Crystal record: AgAlSe2O8 (C2/m)

This crystal was derived from AgInSe2O8 (C2/m; itself a constructed crystal) by replacing In by Al.

Method
The geometry is from r2SCAN (our DFT code, 500 eV cutoff) under symmetry constraints. Single-point runs followed with the hybrid HSE06 (VASP). Values from PBEsol (our DFT code) and the machine-learned potential PET-MAD-S 1.6 follow a separate relaxation.

Computing times, on virtual CPUs of a shared AMD EPYC server
Method | k-points | One run
r2SCAN (our DFT code) | 5×5×3 | 38 s on 1 CPU
PBEsol (our DFT code) | 5×5×3 | 18 s on 1 CPU
MS2 (VASP) | 5×5×3 | not given
TASK (VASP) | 5×5×3 | not given
r2SCAN0 (our DFT code) | 3×3×2 | 58 s on 1 CPU
HSE06 (VASP) | 3×3×2 | not given
PET-MAD-S 1.6 | n/a | under 1 s on 1 CPU
One run is the wall time to compute the 12-atom cell from scratch, at fixed geometry with those k-points, plus any analysis of its bands, orbitals and charges, which differs between methods. Semilocal runs correct the energies, forces and stresses of HSE06 (VASP) for a coarse k-mesh, and a single run's time leaves them out.

The HSE06 k-mesh is coarse, which can put its gap about 0.05 eV off.

Structure
Monoclinic, C2/m (No. 12), with a = 8.099 Å, b = 5.315 Å, c = 7.238 Å, β = 92.2°
O 4i (0.228, 0, 0.538), 4i (0.710, 0, 0.082), 8j (0.017, 0.249, 0.309)
Se 4i (0.638, 0, 0.286)
Ag 2a (0, 0, 0)
Al 2c (0, 0, 1/2)

Al has 6 O at 1.85 to 1.92 Å; Ag has 6 O at 2.44 to 2.60 Å; Se has 4 O at 1.61 to 1.66 Å.

Stability
At 0 K, PBEsol finds it unstable, with imaginary vibration at the zone centre (down to 40i cm⁻¹), though PBEsol in the program Quantum ESPRESSO finds no imaginary vibration at the zone centre.

Properties
Property | r2SCAN | HSE06 | PBEsol | PET-MAD-S 1.6
Band gap (eV) | 2.38 | 3.76 | 1.44 | n/a
Formation energy (eV/atom) | −1.165 | n/a | −1.083 | n/a
Volume per atom (Å³) | 12.97 | n/a | 13.21 | 12.97
Mean static permittivity | n/a | n/a | 9.5 | n/a
Bulk modulus (GPa) | n/a | n/a | 43 | 56
Harmonic-mean electron mass (m_e) | 0.461 | 0.452 | 0.456 | n/a

In r2SCAN the gap is indirect; the valence edge is mainly Ag d and O p. r2SCAN0 typically makes a semiconductor's gap 0.7 eV too wide. The hybrid r2SCAN0 in our DFT code disagrees on the band gap, giving 4.90 eV.